Relaxed structures from a DFT study of an N vacancy near the interface of Si2N2O on Si(001)

They can include metastable forms and reference structures, such as a clean host or a free molecule. Learned potentials proposed many of the starting structures, and made any amorphous part.

A periodic cell (H16N99O50Si322, charge -1), relaxed in HSE06:
487
Lattice="11.5491 11.5491 0 -11.5491 11.5491 0 -0.0578 0.2343 28.0609" pbc="T T T"
O -4.232 7.51 0.082
O 7.353 7.552 0.089
N -0.199 0.243 0.166
N -0.217 11.813 0.195
N -7.915 14.918 0.207
N 3.421 14.86 0.403
Si -6.221 15.167 0.645
Si -5.03 11.495 0.693
Si 6.556 11.51 0.683
Si -2.031 3.924 0.75
Si -5.692 7.635 0.855
Si 5.894 7.649 0.856
Si 1.372 7.752 0.928
Si -10.139 11.873 0.885
Si 1.395 11.864 0.912
Si 5.016 15.227 0.944
Si 1.36 19.261 0.915
Si -1.062 7.813 1.03
Si -1.847 11.689 1.005
Si 9.725 11.654 0.986
Si 2.218 4.019 1.065
Si -1.055 19.319 1.053
Si 1.878 15.499 1.212
Si -0.831 15.493 1.378
Si -9.639 9.777 2.028
Si -5.844 17.186 2.043
Si -1.908 5.873 2.112
Si -5.59 9.64 2.103
Si 5.973 9.657 2.101
Si 1.908 9.792 2.05
Si -5.679 13.386 2.091
Si 5.832 13.365 2.127
Si 5.578 17.252 2.179
Si -1.809 17.422 2.239
Si -1.985 2.066 2.261
Si 1.969 5.947 2.34
Si -1.777 9.699 2.262
Si -1.882 13.607 2.332
Si -1.767 21.222 2.257
Si 1.755 2.099 2.37
Si 1.887 17.486 2.395
Si 1.751 13.555 2.486
Si -3.906 5.814 3.446
Si -7.644 9.744 3.381
Si 3.919 9.749 3.383
Si -3.861 17.356 3.43
Si 3.867 13.41 3.528
Si -7.676 13.468 3.464
Si -0.03 5.761 3.591
Si 3.927 5.871 3.589
Si -3.753 9.622 3.567
Si 7.807 9.618 3.568
Si 0.111 9.746 3.632
Si 7.655 13.545 3.595
Si -3.855 13.565 3.568
Si 0.119 21.299 3.627
Si -0.118 2.066 3.712
Si -0.014 17.432 3.747
Si 3.824 17.469 3.677
Si -0.099 13.508 3.838
Si -7.668 15.422 4.846
Si -3.858 3.942 4.901
Si -3.849 7.705 4.911
Si 0.019 7.752 4.907
Si 3.928 7.843 4.859
Si -7.669 7.883 4.918
Si -7.683 11.594 4.87
Si -3.814 11.598 4.893
Si 3.877 11.557 4.926
Si 7.727 11.582 4.909
Si 3.86 15.417 4.864
Si -3.845 15.495 4.897
Si -3.843 19.246 4.907
Si 0.011 0.097 4.991
Si -0.035 3.947 5.049
Si 0.038 19.384 5.03
Si 0.029 11.572 5.097
Si -0.023 15.491 5.054
Si 1.978 7.759 6.238
Si -5.756 11.612 6.244
Si -5.771 15.482 6.245
Si -1.979 3.936 6.33
Si 1.973 3.896 6.256
Si -1.918 7.741 6.286
Si -5.762 7.8 6.298
Si 5.799 7.798 6.294
Si -9.583 11.629 6.287
Si -1.947 11.583 6.345
Si 1.989 11.585 6.347
Si 5.801 11.593 6.278
Si 9.618 11.605 6.317
Si 1.965 15.435 6.283
Si -1.967 15.483 6.332
Si 5.762 15.483 6.251
Si -1.935 19.317 6.321
Si 1.98 19.366 6.332
Si -5.793 5.839 7.638
Si 1.97 5.82 7.603
Si -9.595 13.551 7.644
Si -5.764 13.556 7.605
Si 5.784 13.555 7.613
Si -5.788 17.387 7.632
Si 1.968 17.373 7.623
Si -1.944 1.996 7.66
Si -1.939 5.838 7.685
Si -9.601 9.729 7.685
Si -5.761 9.726 7.659
Si -1.953 9.662 7.685
Si 1.953 9.655 7.666
Si 5.792 9.709 7.677
Si 9.594 9.694 7.69
Si -1.945 13.543 7.665
Si 1.956 13.538 7.665
Si -1.938 17.389 7.688
Si 0.007 2.003 8.987
Si -3.878 5.832 9.024
Si 0.036 5.797 8.972
Si 3.849 5.816 9.01
Si -7.679 9.734 9.039
Si 0.011 9.675 9.008
Si 3.866 9.7 9.038
Si 0.004 13.545 8.995
Si -7.676 13.574 8.993
Si -3.87 13.553 9.011
Si 3.875 13.569 9.005
Si 7.681 13.555 9.012
Si 0.032 17.348 8.982
Si -3.876 17.379 9.025
Si 3.848 17.367 9.022
Si 0.005 21.247 9.018
Si -3.87 9.713 9.054
Si 7.683 9.724 9.065
Si 0.023 7.715 10.318
Si 3.851 7.744 10.342
Si 0.025 19.274 10.317
Si 3.846 19.309 10.333
Si 0.013 3.899 10.392
Si -3.889 7.76 10.359
Si -11.549 11.648 10.361
Si 0.004 11.632 10.353
Si -7.686 11.688 10.379
Si -3.87 11.664 10.404
Si 3.856 11.671 10.372
Si 7.673 11.672 10.413
Si -3.872 15.449 10.412
Si 0.011 15.445 10.396
Si -7.714 15.455 10.415
Si 3.838 15.454 10.423
Si 7.68 15.451 10.412
Si -3.88 19.311 10.359
Si -1.918 7.724 11.632
Si -1.914 19.276 11.634
Si -5.812 7.727 11.709
Si 5.745 7.723 11.711
Si 1.934 7.756 11.691
Si -1.916 11.649 11.718
Si -9.622 11.717 11.722
Si 1.927 11.71 11.72
Si 9.63 11.658 11.725
Si 1.933 19.311 11.69
Si -1.92 3.893 11.76
Si 1.909 3.899 11.812
Si -5.798 11.683 11.779
Si 5.742 11.679 11.778
Si -5.8 15.432 11.791
Si -1.922 15.44 11.76
Si 1.908 15.447 11.814
Si 5.752 15.432 11.794
Si -1.912 9.652 12.942
Si -1.913 21.205 12.943
Si -9.636 9.744 12.951
Si -5.843 9.679 12.986
Si 1.915 9.739 12.951
Si 5.707 9.676 12.987
Si -1.962 5.859 13.057
Si 1.929 5.872 13.113
Si -5.79 17.366 13.116
Si -1.962 17.407 13.055
Si 1.93 17.423 13.11
Si 5.757 17.368 13.114
Si -1.883 1.983 13.177
Si -1.882 13.527 13.172
Si -9.653 13.547 13.261
Si 1.897 13.543 13.259
Si -5.817 13.564 13.258
Si 5.73 13.562 13.257
Si -3.871 9.541 14.198
Si 7.677 9.543 14.201
Si -7.77 9.7 14.334
Si 3.78 9.696 14.335
Si 0.008 9.827 14.275
Si 0.006 21.378 14.277
Si -0.048 5.996 14.39
Si -0.048 17.544 14.386
Si -3.864 5.779 14.465
Si 3.858 5.807 14.503
Si -3.806 13.49 14.523
Si 7.741 13.491 14.525
Si -3.862 17.326 14.465
Si 3.858 17.354 14.503
Si -0.027 2.044 14.691
Si -7.754 13.535 14.706
Si 3.795 13.533 14.704
Si -0.026 13.589 14.686
Si -3.889 11.365 15.584
Si 7.659 11.366 15.589
Si -3.945 7.753 15.727
Si 3.774 7.806 15.721
Si -0.022 8.004 15.668
Si -3.95 19.301 15.727
Si 3.774 19.356 15.716
Si -0.026 19.551 15.665
Si 0 15.742 15.844
Si -3.734 3.893 15.9
Si -0.001 4.197 15.852
Si -7.754 11.439 15.908
Si 3.797 11.437 15.906
Si -0.108 11.494 15.939
Si -3.734 15.44 15.899
Si -0.112 23.044 15.941
Si 3.802 4.01 16.075
Si 3.807 15.555 16.074
Si -1.997 8.232 16.91
Si -5.704 10.686 16.886
Si 5.845 10.685 16.891
Si -2.003 19.78 16.909
Si 1.849 7.872 17.086
Si -5.897 8.173 17.052
Si 5.651 8.174 17.057
Si 1.847 19.416 17.078
Si -2.186 11.123 17.157
Si 9.36 11.122 17.163
Si -5.665 15.222 17.218
Si 5.89 15.215 17.222
Si -1.823 4.436 17.315
Si 1.796 4.651 17.327
Si -9.726 11.103 17.26
Si 1.829 11.102 17.259
Si -1.822 15.979 17.309
Si 1.799 16.192 17.316
N 1.677 6.312 18.03
N 1.903 9.448 17.988
N -2.452 9.6 18.046
N 9.09 9.596 18.048
O -2.278 12.556 17.994
O 9.271 12.552 18.004
N 1.681 17.852 18.017
N 1.894 20.994 17.98
N -5.486 13.744 18.25
H -1.499 3.366 18.28
N 6.073 13.738 18.255
H -1.491 14.912 18.275
O -6.228 7.252 18.413
O 5.32 7.264 18.425
O 1.499 3.5 18.479
Si -1.785 6.6 18.467
O 1.501 15.042 18.466
Si -1.794 18.139 18.458
N -9.623 12.206 18.608
N 1.935 12.202 18.605
N -5.263 16.241 18.617
N 6.298 16.234 18.62
Si -5.409 12.046 18.716
Si 6.143 12.04 18.724
N -3.291 7.175 19.093
N -3.299 18.715 19.093
Si 1.72 2.207 19.419
Si 5.485 5.977 19.423
Si 1.725 13.753 19.411
Si 5.493 17.52 19.416
Si -3.253 8.868 19.477
Si 8.293 8.861 19.48
Si -2.72 13.008 19.473
Si 8.831 13.002 19.485
Si -4.93 14.809 19.493
Si 6.627 14.803 19.499
N -0.538 7.065 19.646
N -6.704 11.211 19.589
N 4.848 11.206 19.6
N -0.538 18.591 19.631
Si 1.103 6.57 19.682
Si 1.653 9.463 19.693
Si -8.244 11.888 19.711
Si 3.309 11.89 19.716
Si 1.107 18.1 19.67
Si 1.651 20.995 19.685
H -3.656 6.695 19.909
O -4.742 9.396 19.924
N -4.072 12.033 19.868
N 7.478 12.028 19.876
N -3.326 14.567 19.938
H -3.656 18.236 19.913
N 4.087 5.137 19.988
O 6.812 9.391 19.958
O 0.078 9.665 20.039
N -8.192 13.596 19.971
N 3.364 13.596 19.965
N 8.228 14.562 19.957
N 4.103 16.675 19.991
O 0.08 21.191 20.051
N 2.099 7.918 20.345
N 2.101 19.449 20.33
O -1.45 12.721 20.433
O 10.105 12.715 20.44
N -9.027 10.616 20.607
N 2.518 10.633 20.623
Si -0.713 8.418 20.728
Si -6.047 10.017 20.741
Si -7.451 14.968 20.653
Si 4.108 14.959 20.662
Si -0.714 19.934 20.721
N 1.32 5.32 20.773
O -5.295 6.48 20.82
O 6.236 6.469 20.839
Si 5.499 10.018 20.761
O -5.859 14.675 20.831
O 5.699 14.662 20.838
N 1.333 16.853 20.762
N 0.786 2.498 20.921
N -2.328 8.825 20.944
N 0.79 14.036 20.909
N -2.325 20.355 20.938
Si 2.976 5.482 21.233
Si 2.985 17.017 21.23
N -6.831 8.598 21.433
N 4.724 8.597 21.455
Si -0.723 2.071 21.578
Si -4.079 11.902 21.586
Si 7.47 11.888 21.594
Si -0.722 13.627 21.568
Si -3.133 14.826 21.649
Si 8.414 14.811 21.671
O -1.524 15.055 21.747
O -1.526 3.495 21.771
Si 1.315 3.908 21.778
Si 3.065 8.145 21.817
Si 1.324 15.44 21.773
Si 3.067 19.675 21.798
N 3.033 3.887 21.862
N 3.041 15.426 21.868
N -5.545 11.146 21.976
N 6.001 11.147 21.998
H -3.873 4.436 22.114
Si 5.891 7.438 22.131
Si -5.651 7.453 22.102
H -3.868 16.008 22.074
O -0.055 8.201 22.199
O -0.066 19.676 22.188
Si -9.153 10.76 22.282
Si 2.398 10.792 22.3
N 8.68 10.976 22.347
N -2.872 11 22.357
N 3.036 6.588 22.507
Si -2.878 9.317 22.49
Si 8.673 9.291 22.484
N -3.536 13.342 22.468
N 8.023 13.32 22.478
N 3.061 18.126 22.497
N -4.388 8.479 22.74
N 7.201 8.393 22.779
O -10.495 11.431 22.818
O -7.962 11.692 22.754
O 3.592 11.727 22.761
O 1.056 11.451 22.854
N -9.005 9.235 22.981
N 2.558 9.266 22.997
N -0.815 1.425 23.195
Si -6.439 11.86 23.218
Si 5.115 11.894 23.237
N -0.825 12.995 23.187
N 0.761 4.265 23.421
Si -2.434 12.303 23.403
Si 9.123 12.275 23.399
N -6.412 13.573 23.353
N 5.119 13.606 23.393
H -5.531 14.063 23.36
N 0.745 15.793 23.39
N -6.172 6.387 23.46
N 5.339 6.407 23.501
H 5.991 14.112 23.45
H -4.766 8.795 23.632
H 6.898 8.611 23.727
Si -0.512 19.571 23.744
Si -0.475 8.097 23.763
Si 0.792 1.089 23.866
O -3.614 6.058 23.873
N -1.828 9.168 23.93
Si 0.775 12.673 23.89
N -9.38 13.684 23.919
N -1.139 18.013 23.934
N -1.822 20.688 23.91
Si 3.729 5.979 23.988
N -1.037 6.521 23.966
N 2.148 13.715 23.962
O -3.75 17.325 24.026
Si 3.768 17.525 23.978
Si -7.71 14.159 24.259
Si 3.81 14.166 24.316
N 3.443 4.316 24.413
Si -0.252 5.116 24.429
N 3.45 15.884 24.441
Si -0.311 16.611 24.378
Si 1.851 3.679 24.649
Si -5.033 5.999 24.626
Si 2.114 20.866 24.634
Si 2.163 9.374 24.658
Si 1.827 15.292 24.697
Si -5.165 17.531 24.742
Si -2.36 5.96 24.845
N -6.155 11.325 24.808
N 5.425 11.391 24.828
N 0.828 19.692 24.826
N 0.855 8.226 24.86
H -9.933 10.629 24.915
N -3.011 11.645 24.924
N 8.541 11.605 24.91
Si -2.414 17.431 24.879
N -1.689 4.379 25.045
H 1.727 10.709 24.958
H -6.392 10.388 25.1
H 5.299 10.437 25.132
N -1.698 15.888 25.091
Si -2.349 10.097 25.296
Si 9.231 10.075 25.273
O 6.541 16.077 25.297
N 3.188 6.801 25.409
O -10.99 12.283 25.431
O 0.465 12.31 25.438
N 3.209 18.367 25.378
O -5.493 16.175 25.569
O -5.126 7.188 25.74
O 6.429 7.264 25.745
O 3.421 9.314 25.749
N 0.756 16.978 25.733
O -8.196 9.32 25.756
Si 1.514 18.48 25.837
N 0.69 5.518 25.86
Si 1.497 6.989 25.88
N -7.439 13.607 25.916
N 4.104 13.636 25.978
O -3.479 9.242 26.109
O 8.113 9.25 26.119
Si -6.164 12.485 26.063
Si 5.417 12.562 26.08
N -4.757 13.502 26.125
O -2.664 6.724 26.245
N 6.871 13.537 26.153
O -2.672 18.267 26.243
N 1.608 3.215 26.308
O -1.177 10.558 26.328
N 9.802 13.319 26.345
N 1.607 14.736 26.338
O -1.113 22.068 26.273
Si -3.331 12.58 26.403
Si 8.266 12.56 26.382
Si -1.785 3.463 26.477
Si 10.987 12.056 26.544
N -1.829 13.382 26.473
Si -3.87 7.758 26.594
Si -0.622 12.108 26.586
Si -1.933 15.085 26.586
Si 6.874 15.195 26.645
Si -3.842 19.327 26.603
Si 3.502 19.505 26.649
Si 3.527 7.962 26.656
Si -4.964 15.126 26.727
Si -8.607 13.979 27.095
O -3.426 15.513 27.098
Si 2.917 13.976 27.173
Si 0.783 15.947 27.207
Si 0.821 4.407 27.251
N -3.172 3.907 27.404
N 1.97 7.673 27.397
N 1.949 19.159 27.374
O -6.129 11.659 27.473
O 5.466 11.694 27.467
O 5.755 15.741 27.627
N -0.743 4.015 27.717
O -6.879 8.04 27.729
O 4.69 8.023 27.741
H -1.523 8.168 27.677
N -0.832 15.708 27.684
H -1.54 19.648 27.705
O 2.401 12.535 27.795
O -9.125 12.574 27.777
N -3.436 11.872 28.036
N 8.158 11.86 28.013
